Relaxed surfaces of NaSbF6 (Fm-3m)

Miller indices refer to the conventional cell with roughly a = 8.3 Å. A slab's termination, or an adsorbate's site, needn't be the most stable one. Unless it was free, the lattice is the bulk crystal's, which may come from another functional.

A (100) slab (18 F, 3 Na and 3 Sb atoms), relaxed in r2SCAN:
24
Lattice="5.8804 0 0 0 5.8804 0 0 0 26.9183" pbc="T T F"
F 0 0 7.381
Sb 0 0 9.248
F 1.344 1.344 9.273
F 4.537 1.344 9.273
Na 2.94 2.94 9.348
F 1.344 4.537 9.273
F 4.537 4.537 9.273
F 0 0 11.144
F 2.94 2.94 11.57
Na 0 0 13.459
F 1.603 1.603 13.459
F 4.277 1.603 13.459
Sb 2.94 2.94 13.459
F 1.603 4.277 13.459
F 4.277 4.277 13.459
F 2.94 2.94 15.348
F 0 0 15.775
F 1.344 1.344 17.645
F 4.537 1.344 17.645
Na 2.94 2.94 17.571
F 1.344 4.537 17.645
F 4.537 4.537 17.645
Sb 0 0 17.67
F 0 0 19.537

A (210) slab (36 F, 6 Na and 6 Sb atoms), relaxed in r2SCAN:
48
Lattice="8.3161 0 0 -4.158 9.2977 0 0 0 27.5006" pbc="T T F"
F 0 3.192 7.765
F 0 0.501 8.062
Sb 0 1.983 9.195
F 1.916 1.994 9.233
F 6.4 1.994 9.233
Na 4.158 2.168 9.326
F 4.158 6.98 9.684
F 4.158 4.304 9.818
F 0 3.469 10.393
F 0 0.858 10.725
Na 0 5.579 11.119
F -2.257 5.698 11.088
F 2.257 5.698 11.088
Sb 4.158 5.735 11.072
F 4.158 1.151 11.282
F 0 7.807 11.594
F 4.158 7.123 12.359
F 4.158 4.445 12.465
F -1.889 9.29 12.78
Sb 0 9.287 12.778
F 1.889 9.29 12.78
Na 0 0.047 12.85
F 0 4.918 13.253
F 0 2.236 13.565
F 4.158 1.483 13.936
F 0 8.099 14.248
Sb 0 3.73 14.723
F 1.889 3.726 14.721
Na 4.158 3.673 14.651
F 6.428 3.726 14.721
F 4.158 8.572 15.035
F 4.158 5.893 15.141
F 0 5.21 15.907
F 0 2.568 16.219
F -2.257 7.318 16.413
F 2.257 7.318 16.413
Sb 4.158 7.282 16.428
Na 0 7.438 16.382
F 4.158 2.861 16.776
F 4.158 0.25 17.108
F 4.158 8.713 17.683
F 4.158 6.037 17.816
Na 0 1.552 18.175
F 2.242 1.725 18.268
Sb 4.158 1.736 18.306
F 6.074 1.725 18.268
F 4.158 3.219 19.438
F 4.158 0.527 19.735

A (110) slab (24 F, 4 Na and 4 Sb atoms), relaxed in r2SCAN:
32
Lattice="5.8804 0 0 0 8.3161 0 0 0 26.315" pbc="T T F"
F 1.588 0 7.361
F 4.293 0 7.361
Sb 2.94 0 8.647
F 2.94 1.92 8.693
F 2.94 6.396 8.693
Na 2.94 4.158 8.937
F 1.629 0 10.025
F 4.251 0 10.025
F 1.322 4.158 10.431
F 4.558 4.158 10.431
Na 0 0 11.558
F 0 2.27 11.774
Sb 0 4.158 11.792
F 0 6.046 11.774
F 1.349 4.158 13.111
F 4.532 4.158 13.111
F 1.592 0 13.204
F 4.289 0 13.204
Sb 2.94 0 14.523
F 2.94 1.888 14.541
F 2.94 6.428 14.541
Na 2.94 4.158 14.757
F 1.618 0 15.884
F 4.262 0 15.884
F 1.311 4.158 16.29
F 4.569 4.158 16.29
Na 0 0 17.378
F 0 2.238 17.621
F 0 6.078 17.621
Sb 0 4.158 17.668
F 1.353 4.158 18.954
F 4.528 4.158 18.954
